Relaxed structures from a DFT study of these cases:
- a 2-atom Ta cluster on bare GaN(10-10)
- a single Ta adatom on bare GaN(10-10)
- a 3-atom Ta cluster on bare GaN(10-10)
- a 4-atom Ta cluster on bare GaN(10-10)
- a 5-atom Ta cluster on bare GaN(10-10)
- a 6-atom Ta cluster on bare GaN(10-10)

They can include metastable forms and reference structures, such as a clean host or a free molecule. Learned potentials proposed many of the starting structures, and made any amorphous part.

A slab (Ga48N48Ta, net moment 1 μB), relaxed in r2SCAN+rVV10 with the first 48 atoms held:
97
Lattice="10.8451 0 0 -4.9375 9.0948 0 0 0 27.6" pbc="T T F"
N 8.517 0.959 2
N 0.464 2.475 2
N 3.256 3.991 2
N 6.048 5.507 2
N -2.005 7.022 2
N 0.787 8.538 2
Ga 1.319 0.9 2.248
Ga 4.111 2.416 2.248
Ga 6.903 3.932 2.248
Ga -1.15 5.448 2.248
Ga 1.642 6.964 2.248
Ga 4.434 8.479 2.248
Ga 6.825 0.746 2.797
Ga -1.228 2.262 2.797
Ga 1.564 3.778 2.797
Ga 4.356 5.293 2.797
Ga -3.697 6.809 2.797
Ga -0.904 8.325 2.797
N 3.105 0.939 2.882
N 5.898 2.455 2.882
N -2.156 3.97 2.882
N 0.637 5.486 2.882
N 3.429 7.002 2.882
N -4.624 8.518 2.882
N 7.118 0.207 4.729
N -0.935 1.723 4.729
N 1.857 3.238 4.729
N 4.649 4.754 4.729
N -3.404 6.27 4.729
N -0.612 7.786 4.729
Ga -0.011 0.02 4.779
Ga 2.781 1.536 4.779
Ga 5.573 3.052 4.779
Ga -2.48 4.567 4.779
Ga 0.312 6.083 4.779
Ga 3.105 7.599 4.779
N 1.699 0.199 5.649
Ga 8.215 1.514 5.622
N 4.491 1.715 5.649
Ga 0.162 3.03 5.622
N 7.284 3.231 5.649
Ga 2.955 4.546 5.622
N -0.77 4.747 5.649
Ga 5.747 6.062 5.622
N 2.023 6.263 5.649
Ga -2.306 7.578 5.622
N 4.815 7.778 5.649
Ga 0.486 9.093 5.622
Ga 1.412 0.764 7.48
N 8.511 0.949 7.475
Ga 4.175 2.262 7.524
N 0.475 2.474 7.475
Ga 6.953 3.803 7.495
N 3.273 3.999 7.498
Ga -1.069 5.336 7.495
N 6.045 5.52 7.472
Ga 1.736 6.826 7.524
N -2.014 7.032 7.472
Ga 4.497 8.327 7.48
N 0.771 8.529 7.498
Ga -1.269 2.337 8.281
N -2.177 4.01 8.339
Ga 6.801 0.764 8.356
N 5.878 2.468 8.401
Ga 1.562 3.808 8.356
Ga 4.386 5.329 8.417
N 0.636 5.51 8.401
Ga -3.697 6.811 8.426
Ga -0.951 8.32 8.418
N -4.637 8.54 8.351
N 3.062 0.947 8.453
N 3.446 7.043 8.453
Ga -0.08 0.149 10.059
N -0.983 1.812 10.166
Ga -2.46 4.531 10.236
N 7.468 6.216 10.191
N 7.14 0.177 10.27
Ga 5.545 2.987 10.316
N 1.871 3.203 10.269
N 4.691 4.733 10.283
Ga 0.382 6.072 10.316
N -0.615 7.739 10.283
Ga 2.765 1.46 10.37
Ga 3.176 7.572 10.369
Ga 5.338 0.099 10.902
Ga 8.107 1.684 10.888
Ga 0.081 3.214 10.888
Ga 2.918 4.672 10.901
N 4.462 1.671 11.149
N 7.25 3.269 11.107
N -0.783 4.795 11.108
N 2.076 6.263 11.149
N 1.446 0.335 11.268
N 4.839 8.064 11.268
Ga 5.965 5.739 11.435
Ga -2.155 7.218 11.433
Ta -4.435 8.168 12.361

A slab (Ga48N48Ta, net moment 1 μB), relaxed in PBEsol with the first 48 atoms held:
97
Lattice="10.8451 0 0 -4.9375 9.0948 0 0 0 27.6" pbc="T T F"
N 8.517 0.959 2
N 0.464 2.475 2
N 3.256 3.991 2
N 6.048 5.507 2
N -2.005 7.022 2
N 0.787 8.538 2
Ga 1.319 0.9 2.248
Ga 4.111 2.416 2.248
Ga 6.903 3.932 2.248
Ga -1.15 5.448 2.248
Ga 1.642 6.964 2.248
Ga 4.434 8.479 2.248
Ga 6.825 0.746 2.797
Ga -1.228 2.262 2.797
Ga 1.564 3.778 2.797
Ga 4.356 5.293 2.797
Ga -3.697 6.809 2.797
Ga -0.904 8.325 2.797
N 3.105 0.939 2.882
N 5.898 2.455 2.882
N -2.156 3.97 2.882
N 0.637 5.486 2.882
N 3.429 7.002 2.882
N -4.624 8.518 2.882
N 7.118 0.207 4.729
N -0.935 1.723 4.729
N 1.857 3.238 4.729
N 4.649 4.754 4.729
N -3.404 6.27 4.729
N -0.612 7.786 4.729
Ga -0.011 0.02 4.779
Ga 2.781 1.536 4.779
Ga 5.573 3.052 4.779
Ga -2.48 4.567 4.779
Ga 0.312 6.083 4.779
Ga 3.105 7.599 4.779
N 1.699 0.199 5.649
Ga 8.215 1.514 5.622
N 4.491 1.715 5.649
Ga 0.162 3.03 5.622
N 7.284 3.231 5.649
Ga 2.955 4.546 5.622
N -0.77 4.747 5.649
Ga 5.747 6.062 5.622
N 2.023 6.263 5.649
Ga -2.306 7.578 5.622
N 4.815 7.778 5.649
Ga 0.486 9.093 5.622
Ga 1.412 0.765 7.483
N 8.51 0.95 7.478
Ga 4.176 2.263 7.528
N 0.476 2.476 7.478
Ga 6.953 3.802 7.499
N 3.272 4 7.501
Ga -1.069 5.335 7.499
N 6.044 5.52 7.474
Ga 1.736 6.825 7.528
N -2.014 7.033 7.474
Ga 4.497 8.328 7.484
N 0.771 8.529 7.501
Ga -1.268 2.335 8.29
N -2.177 4.01 8.348
Ga 6.801 0.762 8.367
N 5.878 2.468 8.41
Ga 1.564 3.807 8.367
Ga 4.386 5.327 8.425
N 0.635 5.51 8.41
Ga -3.696 6.809 8.432
Ga -0.949 8.319 8.426
N -4.636 8.539 8.359
N 3.062 0.946 8.46
N 3.446 7.042 8.46
Ga -0.08 0.148 10.069
N -0.984 1.812 10.178
Ga -2.46 4.529 10.248
N -3.374 6.218 10.197
N 7.14 0.174 10.282
Ga 5.546 2.989 10.327
N 1.872 3.203 10.283
N 4.695 4.738 10.295
Ga 0.379 6.072 10.327
N -0.624 7.738 10.295
Ga 2.768 1.461 10.377
Ga 3.175 7.569 10.377
Ga 5.334 0.101 10.906
Ga 8.104 1.684 10.901
Ga 0.08 3.216 10.901
Ga 2.917 4.677 10.907
N 7.249 3.271 11.132
N -0.785 4.798 11.131
N 4.463 1.675 11.17
N 2.071 6.265 11.17
N 1.449 0.339 11.287
N 4.834 8.065 11.288
Ga 5.968 5.749 11.449
Ga -2.163 7.22 11.452
Ta -4.441 8.18 12.371

A slab (Ga48N48Ta, net moment 1 μB), relaxed in rev-vdW-DF2 with the first 48 atoms held:
97
Lattice="10.8451 0 0 -4.9375 9.0948 0 0 0 27.6" pbc="T T F"
N 8.517 0.959 2
N 0.464 2.475 2
N 3.256 3.991 2
N 6.048 5.507 2
N -2.005 7.022 2
N 0.787 8.538 2
Ga 1.319 0.9 2.248
Ga 4.111 2.416 2.248
Ga 6.903 3.932 2.248
Ga -1.15 5.448 2.248
Ga 1.642 6.964 2.248
Ga 4.434 8.479 2.248
Ga 6.825 0.746 2.797
Ga -1.228 2.262 2.797
Ga 1.564 3.778 2.797
Ga 4.356 5.293 2.797
Ga -3.697 6.809 2.797
Ga -0.904 8.325 2.797
N 3.105 0.939 2.882
N 5.898 2.455 2.882
N -2.156 3.97 2.882
N 0.637 5.486 2.882
N 3.429 7.002 2.882
N -4.624 8.518 2.882
N 7.118 0.207 4.729
N -0.935 1.723 4.729
N 1.857 3.238 4.729
N 4.649 4.754 4.729
N -3.404 6.27 4.729
N -0.612 7.786 4.729
Ga -0.011 0.02 4.779
Ga 2.781 1.536 4.779
Ga 5.573 3.052 4.779
Ga -2.48 4.567 4.779
Ga 0.312 6.083 4.779
Ga 3.105 7.599 4.779
N 1.699 0.199 5.649
Ga 8.215 1.514 5.622
N 4.491 1.715 5.649
Ga 0.162 3.03 5.622
N 7.284 3.231 5.649
Ga 2.955 4.546 5.622
N -0.77 4.747 5.649
Ga 5.747 6.062 5.622
N 2.023 6.263 5.649
Ga -2.306 7.578 5.622
N 4.815 7.778 5.649
Ga 0.486 9.093 5.622
Ga 1.415 0.762 7.501
N 8.51 0.95 7.492
Ga 4.177 2.26 7.546
N 0.475 2.475 7.492
Ga 6.954 3.8 7.516
N 3.272 4.001 7.516
Ga -1.068 5.333 7.516
N 6.044 5.523 7.491
Ga 1.736 6.823 7.546
N -2.016 7.035 7.491
Ga 4.498 8.323 7.501
N 0.77 8.53 7.516
Ga -1.266 2.331 8.323
Ga 6.804 0.76 8.4
N 5.878 2.47 8.447
Ga 1.564 3.803 8.4
N -2.178 4.011 8.383
N 0.635 5.51 8.446
N -4.634 8.536 8.393
N 3.063 0.947 8.497
Ga 4.387 5.324 8.46
Ga -3.693 6.802 8.475
N 3.445 7.042 8.497
Ga -0.947 8.315 8.461
Ga -0.074 0.137 10.116
N -0.981 1.806 10.221
N 7.141 0.174 10.327
N 1.872 3.201 10.327
Ga -2.461 4.532 10.296
N 4.694 4.739 10.343
N -3.381 6.226 10.261
N -0.623 7.74 10.343
Ga 2.771 1.458 10.429
Ga 5.548 2.987 10.378
Ga 0.381 6.069 10.378
Ga 3.176 7.565 10.429
Ga 5.339 0.094 10.993
Ga 8.114 1.674 10.99
Ga 0.084 3.203 10.99
Ga 2.92 4.669 10.993
N 4.461 1.679 11.249
N 7.251 3.273 11.201
N -0.787 4.797 11.201
N 2.069 6.268 11.249
N 1.445 0.345 11.361
N 4.831 8.071 11.361
Ga 5.966 5.738 11.543
Ga -2.153 7.217 11.543
Ta -4.448 8.194 12.457

A slab (Ga48N48Ta2), relaxed in r2SCAN+rVV10 with the first 48 atoms held:
98
Lattice="10.8451 0 0 -4.9375 9.0948 0 0 0 27.6" pbc="T T F"
N 8.517 0.959 2
N 0.464 2.475 2
N 3.256 3.991 2
N 6.048 5.507 2
N -2.005 7.022 2
N 0.787 8.538 2
Ga 1.319 0.9 2.248
Ga 4.111 2.416 2.248
Ga 6.903 3.932 2.248
Ga -1.15 5.448 2.248
Ga 1.642 6.964 2.248
Ga 4.434 8.479 2.248
Ga 6.825 0.746 2.797
Ga -1.228 2.262 2.797
Ga 1.564 3.778 2.797
Ga 4.356 5.293 2.797
Ga -3.697 6.809 2.797
Ga -0.904 8.325 2.797
N 3.105 0.939 2.882
N 5.898 2.455 2.882
N -2.156 3.97 2.882
N 0.637 5.486 2.882
N 3.429 7.002 2.882
N -4.624 8.518 2.882
N 7.118 0.207 4.729
N -0.935 1.723 4.729
N 1.857 3.238 4.729
N 4.649 4.754 4.729
N -3.404 6.27 4.729
N -0.612 7.786 4.729
Ga -0.011 0.02 4.779
Ga 2.781 1.536 4.779
Ga 5.573 3.052 4.779
Ga -2.48 4.567 4.779
Ga 0.312 6.083 4.779
Ga 3.105 7.599 4.779
N 1.699 0.199 5.649
Ga 8.215 1.514 5.622
N 4.491 1.715 5.649
Ga 0.162 3.03 5.622
N 7.284 3.231 5.649
Ga 2.955 4.546 5.622
N -0.77 4.747 5.649
Ga 5.747 6.062 5.622
N 2.023 6.263 5.649
Ga -2.306 7.578 5.622
N 4.815 7.778 5.649
Ga 0.486 9.093 5.622
Ga 1.404 0.763 7.513
N 8.508 0.961 7.472
Ga 4.186 2.269 7.495
N 0.446 2.468 7.491
Ga 6.985 3.789 7.495
N 3.25 3.981 7.475
Ga -1.081 5.302 7.514
N 6.059 5.506 7.476
Ga 1.705 6.83 7.499
N -1.99 7.034 7.49
Ga 4.512 8.353 7.499
N 0.79 8.546 7.473
Ga 1.535 3.804 8.346
Ga 4.331 5.34 8.312
Ga -3.702 6.848 8.347
Ga 6.821 0.754 8.409
N 3.109 0.974 8.436
Ga 9.573 2.26 8.399
N 5.888 2.472 8.383
N 8.657 3.986 8.436
N 0.617 5.508 8.4
N 3.415 7.027 8.36
Ga -0.88 8.361 8.4
N -4.632 8.546 8.4
N 7.143 0.162 10.205
Ga 5.566 3.067 10.203
N 4.638 4.775 10.19
Ga 2.782 1.506 10.327
N 9.89 1.679 10.265
N 1.851 3.215 10.251
Ga -2.455 4.551 10.327
Ga 0.311 6.041 10.323
N -3.381 6.263 10.252
Ga 3.127 7.558 10.264
N -0.564 7.778 10.265
Ga -4.912 9.093 10.324
Ga 0.056 3.143 10.883
Ga 2.868 4.697 10.866
Ga 5.669 6.217 10.866
Ga -2.342 7.73 10.885
N 2.013 6.277 11.114
N 4.807 7.794 11.112
N 1.715 0.201 11.16
N 4.441 1.924 11.219
N 7.137 3.386 11.22
N -0.779 4.734 11.158
Ga 8.266 1.284 11.332
Ga 0.653 8.925 11.333
Ta 4.96 1.628 13.049
Ta 7.1 2.788 13.05

A slab (Ga48N48Ta2, net moment 4 μB), relaxed in r2SCAN+rVV10 with the first 48 atoms held:
98
Lattice="10.8451 0 0 -4.9375 9.0948 0 0 0 27.6" pbc="T T F"
N 8.517 0.959 2
N 0.464 2.475 2
N 3.256 3.991 2
N 6.048 5.507 2
N -2.005 7.022 2
N 0.787 8.538 2
Ga 1.319 0.9 2.248
Ga 4.111 2.416 2.248
Ga 6.903 3.932 2.248
Ga -1.15 5.448 2.248
Ga 1.642 6.964 2.248
Ga 4.434 8.479 2.248
Ga 6.825 0.746 2.797
Ga -1.228 2.262 2.797
Ga 1.564 3.778 2.797
Ga 4.356 5.293 2.797
Ga -3.697 6.809 2.797
Ga -0.904 8.325 2.797
N 3.105 0.939 2.882
N 5.898 2.455 2.882
N -2.156 3.97 2.882
N 0.637 5.486 2.882
N 3.429 7.002 2.882
N -4.624 8.518 2.882
N 7.118 0.207 4.729
N -0.935 1.723 4.729
N 1.857 3.238 4.729
N 4.649 4.754 4.729
N -3.404 6.27 4.729
N -0.612 7.786 4.729
Ga -0.011 0.02 4.779
Ga 2.781 1.536 4.779
Ga 5.573 3.052 4.779
Ga -2.48 4.567 4.779
Ga 0.312 6.083 4.779
Ga 3.105 7.599 4.779
N 1.699 0.199 5.649
Ga 8.215 1.514 5.622
N 4.491 1.715 5.649
Ga 0.162 3.03 5.622
N 7.284 3.231 5.649
Ga 2.955 4.546 5.622
N -0.77 4.747 5.649
Ga 5.747 6.062 5.622
N 2.023 6.263 5.649
Ga -2.306 7.578 5.622
N 4.815 7.778 5.649
Ga 0.486 9.093 5.622
Ga 1.402 0.776 7.501
N 8.513 0.965 7.471
Ga 4.198 2.282 7.525
N 0.469 2.482 7.467
Ga 6.959 3.781 7.478
N 3.237 3.987 7.503
Ga -1.056 5.318 7.479
N 6.037 5.498 7.477
Ga 1.714 6.812 7.524
N -1.996 7.025 7.477
Ga 4.493 8.344 7.501
N 0.799 8.544 7.497
N -2.161 3.98 8.322
Ga 7.111 6.873 8.299
Ga 6.839 0.784 8.396
N 3.1 0.969 8.408
Ga -1.215 2.262 8.387
N 5.906 2.495 8.45
Ga 1.52 3.775 8.424
Ga 4.329 5.317 8.366
N 0.6 5.498 8.442
N 3.409 7.025 8.415
Ga -0.914 8.361 8.36
N -4.644 8.552 8.358
Ga 8.311 4.607 10.059
N -0.893 1.687 10.174
N 7.415 6.294 10.172
N 7.15 0.213 10.287
Ga 2.825 1.517 10.336
N 1.835 3.197 10.303
N 4.67 4.715 10.28
Ga 0.318 6.038 10.348
Ga 3.102 7.567 10.349
N -0.597 7.759 10.267
Ga 5.906 9.079 10.275
Ga 5.633 3.021 10.381
Ga 5.366 0.136 10.902
Ga 2.867 4.656 10.908
Ga 5.656 6.215 10.884
Ga -2.389 7.719 10.896
N 1.692 0.209 11.105
N 2.006 6.239 11.144
N 4.808 7.789 11.12
Ga 8.307 1.498 11.181
N 4.521 1.719 11.159
N 7.374 3.333 11.212
N -0.954 4.853 11.189
Ga 0.254 2.767 11.426
Ta -1.873 3.795 12.497
Ta -1.751 4.832 14.801

A slab (Ga48N48Ta2, net moment 2 μB), relaxed in r2SCAN+rVV10 with the first 48 atoms held:
98
Lattice="10.8451 0 0 -4.9375 9.0948 0 0 0 27.6" pbc="T T F"
N 8.517 0.959 2
N 0.464 2.475 2
N 3.256 3.991 2
N 6.048 5.507 2
N -2.005 7.022 2
N 0.787 8.538 2
Ga 1.319 0.9 2.248
Ga 4.111 2.416 2.248
Ga 6.903 3.932 2.248
Ga -1.15 5.448 2.248
Ga 1.642 6.964 2.248
Ga 4.434 8.479 2.248
Ga 6.825 0.746 2.797
Ga -1.228 2.262 2.797
Ga 1.564 3.778 2.797
Ga 4.356 5.293 2.797
Ga -3.697 6.809 2.797
Ga -0.904 8.325 2.797
N 3.105 0.939 2.882
N 5.898 2.455 2.882
N -2.156 3.97 2.882
N 0.637 5.486 2.882
N 3.429 7.002 2.882
N -4.624 8.518 2.882
N 7.118 0.207 4.729
N -0.935 1.723 4.729
N 1.857 3.238 4.729
N 4.649 4.754 4.729
N -3.404 6.27 4.729
N -0.612 7.786 4.729
Ga -0.011 0.02 4.779
Ga 2.781 1.536 4.779
Ga 5.573 3.052 4.779
Ga -2.48 4.567 4.779
Ga 0.312 6.083 4.779
Ga 3.105 7.599 4.779
N 1.699 0.199 5.649
Ga 8.215 1.514 5.622
N 4.491 1.715 5.649
Ga 0.162 3.03 5.622
N 7.284 3.231 5.649
Ga 2.955 4.546 5.622
N -0.77 4.747 5.649
Ga 5.747 6.062 5.622
N 2.023 6.263 5.649
Ga -2.306 7.578 5.622
N 4.815 7.778 5.649
Ga 0.486 9.093 5.622
Ga 1.389 0.768 7.535
N 8.541 0.943 7.451
Ga 4.137 2.275 7.465
N 0.441 2.481 7.498
Ga 7.007 3.833 7.465
N 3.245 4.004 7.499
Ga -1.078 5.317 7.535
N 6.043 5.523 7.498
Ga 1.703 6.803 7.488
N -1.997 7.045 7.498
Ga 4.535 8.34 7.488
N 0.787 8.509 7.45
N 5.916 2.421 8.176
Ga 6.837 0.723 8.303
N 3.098 0.979 8.439
Ga 9.562 2.266 8.406
Ga 1.533 3.818 8.387
N 8.659 3.998 8.439
Ga 4.355 5.297 8.433
Ga -3.713 6.856 8.387
N 3.425 7.008 8.382
Ga -0.878 8.374 8.407
N 0.627 5.537 8.46
N 6.183 8.553 8.459
Ga 5.733 2.762 9.977
Ga 3.044 7.701 10.116
N 7.081 0.269 10.158
N 1.741 3.185 10.233
N 4.75 4.577 10.2
N -3.296 6.337 10.233
N 9.792 1.673 10.304
N -0.507 7.859 10.304
Ga 10.821 0.031 10.369
Ga 2.811 1.541 10.366
Ga 8.345 4.543 10.367
Ga 0.31 6.101 10.37
Ga -0.036 3.131 10.882
Ga -2.282 7.799 10.882
N 1.688 0.218 11.159
N 4.534 1.87 11.17
N 7.136 3.272 11.171
N -0.78 4.766 11.159
N 2.084 6.324 11.238
N 4.726 7.761 11.238
Ga 8.059 1.547 11.349
Ga 5.474 0.154 11.355
Ga 2.616 4.36 11.408
Ga 6.091 6.241 11.411
Ta 5.008 4.09 12.025
Ta 3.678 6.552 12.422

A slab (Ga48N48Ta2, net moment 2 μB), relaxed in r2SCAN+rVV10 with the first 48 atoms held:
98
Lattice="10.8451 0 0 -4.9375 9.0948 0 0 0 27.6" pbc="T T F"
N 8.517 0.959 2
N 0.464 2.475 2
N 3.256 3.991 2
N 6.048 5.507 2
N -2.005 7.022 2
N 0.787 8.538 2
Ga 1.319 0.9 2.248
Ga 4.111 2.416 2.248
Ga 6.903 3.932 2.248
Ga -1.15 5.448 2.248
Ga 1.642 6.964 2.248
Ga 4.434 8.479 2.248
Ga 6.825 0.746 2.797
Ga -1.228 2.262 2.797
Ga 1.564 3.778 2.797
Ga 4.356 5.293 2.797
Ga -3.697 6.809 2.797
Ga -0.904 8.325 2.797
N 3.105 0.939 2.882
N 5.898 2.455 2.882
N -2.156 3.97 2.882
N 0.637 5.486 2.882
N 3.429 7.002 2.882
N -4.624 8.518 2.882
N 7.118 0.207 4.729
N -0.935 1.723 4.729
N 1.857 3.238 4.729
N 4.649 4.754 4.729
N -3.404 6.27 4.729
N -0.612 7.786 4.729
Ga -0.011 0.02 4.779
Ga 2.781 1.536 4.779
Ga 5.573 3.052 4.779
Ga -2.48 4.567 4.779
Ga 0.312 6.083 4.779
Ga 3.105 7.599 4.779
N 1.699 0.199 5.649
Ga 8.215 1.514 5.622
N 4.491 1.715 5.649
Ga 0.162 3.03 5.622
N 7.284 3.231 5.649
Ga 2.955 4.546 5.622
N -0.77 4.747 5.649
Ga 5.747 6.062 5.622
N 2.023 6.263 5.649
Ga -2.306 7.578 5.622
N 4.815 7.778 5.649
Ga 0.486 9.093 5.622
Ga 1.397 0.753 7.497
N 8.499 0.954 7.487
Ga 4.192 2.27 7.498
N 0.462 2.464 7.475
Ga 6.971 3.789 7.508
N 3.268 3.986 7.475
Ga -1.088 5.318 7.496
N 6.063 5.518 7.487
Ga 1.717 6.84 7.496
N -1.999 7.037 7.476
Ga 4.515 8.344 7.505
N 0.773 8.541 7.475
Ga 9.587 2.292 8.34
Ga 1.541 3.824 8.314
Ga 4.348 5.334 8.343
Ga 6.781 0.741 8.401
N 3.095 0.956 8.412
N 5.867 2.471 8.43
N 8.669 3.994 8.391
N 0.624 5.509 8.352
Ga -3.669 6.843 8.399
N 3.421 7.03 8.388
Ga -0.903 8.328 8.437
N -4.623 8.55 8.425
Ga 2.762 1.573 10.213
N 9.891 1.712 10.241
N 1.839 3.272 10.193
N 4.669 4.767 10.24
N -0.574 7.727 10.23
N 7.111 0.151 10.251
Ga 5.606 3.068 10.303
Ga 8.365 4.515 10.311
Ga 0.343 6.026 10.252
N -3.351 6.254 10.257
Ga 3.15 7.566 10.306
Ga 5.856 9.091 10.292
Ga 8.096 1.622 10.878
Ga 0.072 3.176 10.891
Ga 2.887 4.694 10.912
Ga 5.72 6.219 10.883
N -0.785 4.764 11.114
N 2.016 6.283 11.111
N 1.586 0.443 11.205
N 4.335 1.951 11.216
N 7.27 3.217 11.151
N 4.831 7.782 11.153
Ga -2.104 7.334 11.37
Ga 0.617 8.764 11.401
Ta 2.093 0.102 12.971
Ta 4.292 1.279 12.964

A slab (Ga48N48Ta2, net moment 4 μB), relaxed in r2SCAN+rVV10 with the first 48 atoms held:
98
Lattice="10.8451 0 0 -4.9375 9.0948 0 0 0 27.6" pbc="T T F"
N 8.517 0.959 2
N 0.464 2.475 2
N 3.256 3.991 2
N 6.048 5.507 2
N -2.005 7.022 2
N 0.787 8.538 2
Ga 1.319 0.9 2.248
Ga 4.111 2.416 2.248
Ga 6.903 3.932 2.248
Ga -1.15 5.448 2.248
Ga 1.642 6.964 2.248
Ga 4.434 8.479 2.248
Ga 6.825 0.746 2.797
Ga -1.228 2.262 2.797
Ga 1.564 3.778 2.797
Ga 4.356 5.293 2.797
Ga -3.697 6.809 2.797
Ga -0.904 8.325 2.797
N 3.105 0.939 2.882
N 5.898 2.455 2.882
N -2.156 3.97 2.882
N 0.637 5.486 2.882
N 3.429 7.002 2.882
N -4.624 8.518 2.882
N 7.118 0.207 4.729
N -0.935 1.723 4.729
N 1.857 3.238 4.729
N 4.649 4.754 4.729
N -3.404 6.27 4.729
N -0.612 7.786 4.729
Ga -0.011 0.02 4.779
Ga 2.781 1.536 4.779
Ga 5.573 3.052 4.779
Ga -2.48 4.567 4.779
Ga 0.312 6.083 4.779
Ga 3.105 7.599 4.779
N 1.699 0.199 5.649
Ga 8.215 1.514 5.622
N 4.491 1.715 5.649
Ga 0.162 3.03 5.622
N 7.284 3.231 5.649
Ga 2.955 4.546 5.622
N -0.77 4.747 5.649
Ga 5.747 6.062 5.622
N 2.023 6.263 5.649
Ga -2.306 7.578 5.622
N 4.815 7.778 5.649
Ga 0.486 9.093 5.622
Ga 1.401 0.777 7.502
N 8.514 0.966 7.472
Ga 4.197 2.282 7.524
N 0.468 2.481 7.468
Ga 6.958 3.781 7.476
N 3.238 3.987 7.501
Ga -1.055 5.319 7.477
N 6.038 5.499 7.476
Ga 1.714 6.812 7.523
N -1.997 7.024 7.476
Ga 4.492 8.344 7.502
N 0.798 8.543 7.495
N -2.16 3.978 8.316
Ga 7.109 6.876 8.297
Ga 6.838 0.783 8.392
N 3.102 0.968 8.407
Ga -1.214 2.261 8.395
N 5.906 2.495 8.448
Ga 1.52 3.775 8.422
Ga 4.329 5.316 8.364
N 0.601 5.498 8.44
N 3.409 7.024 8.414
Ga -0.915 8.36 8.357
N -4.645 8.555 8.361
Ga 8.311 4.609 10.048
N -0.896 1.69 10.189
N 7.415 6.291 10.166
N 7.146 0.208 10.279
Ga 2.825 1.516 10.334
N 1.841 3.197 10.298
N 4.671 4.715 10.276
Ga 0.319 6.038 10.343
Ga 3.102 7.564 10.346
N -0.599 7.756 10.262
Ga 5.906 9.082 10.282
Ga 5.63 3.02 10.375
Ga 5.363 0.132 10.897
Ga 2.866 4.656 10.905
Ga 5.656 6.213 10.882
Ga -2.391 7.714 10.896
N 1.697 0.206 11.106
N 2.006 6.239 11.143
N 4.807 7.788 11.119
Ga 8.296 1.489 11.176
N 4.524 1.718 11.156
N 7.376 3.33 11.205
N -0.952 4.851 11.181
Ga 0.269 2.773 11.442
Ta -1.891 3.81 12.483
Ta -1.974 5.012 14.703

A slab (Ga48N48Ta2), relaxed in r2SCAN+rVV10 with the first 48 atoms held:
98
Lattice="10.8451 0 0 -4.9375 9.0948 0 0 0 27.6" pbc="T T F"
N 8.517 0.959 2
N 0.464 2.475 2
N 3.256 3.991 2
N 6.048 5.507 2
N -2.005 7.022 2
N 0.787 8.538 2
Ga 1.319 0.9 2.248
Ga 4.111 2.416 2.248
Ga 6.903 3.932 2.248
Ga -1.15 5.448 2.248
Ga 1.642 6.964 2.248
Ga 4.434 8.479 2.248
Ga 6.825 0.746 2.797
Ga -1.228 2.262 2.797
Ga 1.564 3.778 2.797
Ga 4.356 5.293 2.797
Ga -3.697 6.809 2.797
Ga -0.904 8.325 2.797
N 3.105 0.939 2.882
N 5.898 2.455 2.882
N -2.156 3.97 2.882
N 0.637 5.486 2.882
N 3.429 7.002 2.882
N -4.624 8.518 2.882
N 7.118 0.207 4.729
N -0.935 1.723 4.729
N 1.857 3.238 4.729
N 4.649 4.754 4.729
N -3.404 6.27 4.729
N -0.612 7.786 4.729
Ga -0.011 0.02 4.779
Ga 2.781 1.536 4.779
Ga 5.573 3.052 4.779
Ga -2.48 4.567 4.779
Ga 0.312 6.083 4.779
Ga 3.105 7.599 4.779
N 1.699 0.199 5.649
Ga 8.215 1.514 5.622
N 4.491 1.715 5.649
Ga 0.162 3.03 5.622
N 7.284 3.231 5.649
Ga 2.955 4.546 5.622
N -0.77 4.747 5.649
Ga 5.747 6.062 5.622
N 2.023 6.263 5.649
Ga -2.306 7.578 5.622
N 4.815 7.778 5.649
Ga 0.486 9.093 5.622
Ga 1.405 0.78 7.496
N 8.52 0.953 7.471
Ga 4.167 2.257 7.522
N 0.486 2.499 7.498
Ga 6.972 3.805 7.495
N 3.25 3.979 7.471
Ga -1.048 5.314 7.523
N 6.044 5.514 7.456
Ga 1.696 6.826 7.496
N -1.991 7.021 7.471
Ga 4.51 8.341 7.47
N 0.755 8.533 7.498
Ga 6.793 0.786 8.324
Ga -1.244 2.31 8.324
N 5.879 2.477 8.371
Ga 1.594 3.823 8.434
N -2.164 3.998 8.372
Ga 4.353 5.285 8.369
Ga -3.688 6.807 8.369
N 3.421 7.013 8.363
Ga -0.959 8.325 8.434
N -4.63 8.53 8.364
N 3.056 0.948 8.47
N 0.656 5.532 8.471
N 7.134 0.188 10.203
N 9.918 1.699 10.203
N 4.66 4.714 10.168
N -3.377 6.239 10.167
Ga 3.169 7.586 10.169
Ga 5.872 9.054 10.171
Ga 5.586 3.014 10.288
N 1.907 3.245 10.327
Ga -2.455 4.537 10.288
N -0.646 7.748 10.327
Ga 2.76 1.487 10.395
Ga 0.364 6.076 10.396
Ga 5.345 0.118 10.899
Ga 8.134 1.665 10.862
Ga 0.106 3.162 10.898
N 4.489 1.705 11.118
N 7.28 3.238 11.096
N -0.759 4.743 11.119
Ga 5.776 6.01 11.082
N 1.571 0.325 11.403
Ga 3.11 4.384 11.411
N 1.986 6.441 11.404
Ga -2.259 7.363 11.409
Ta 3.614 6.742 12.488
Ta 6.335 8.223 12.49
N 4.649 8.078 13.401
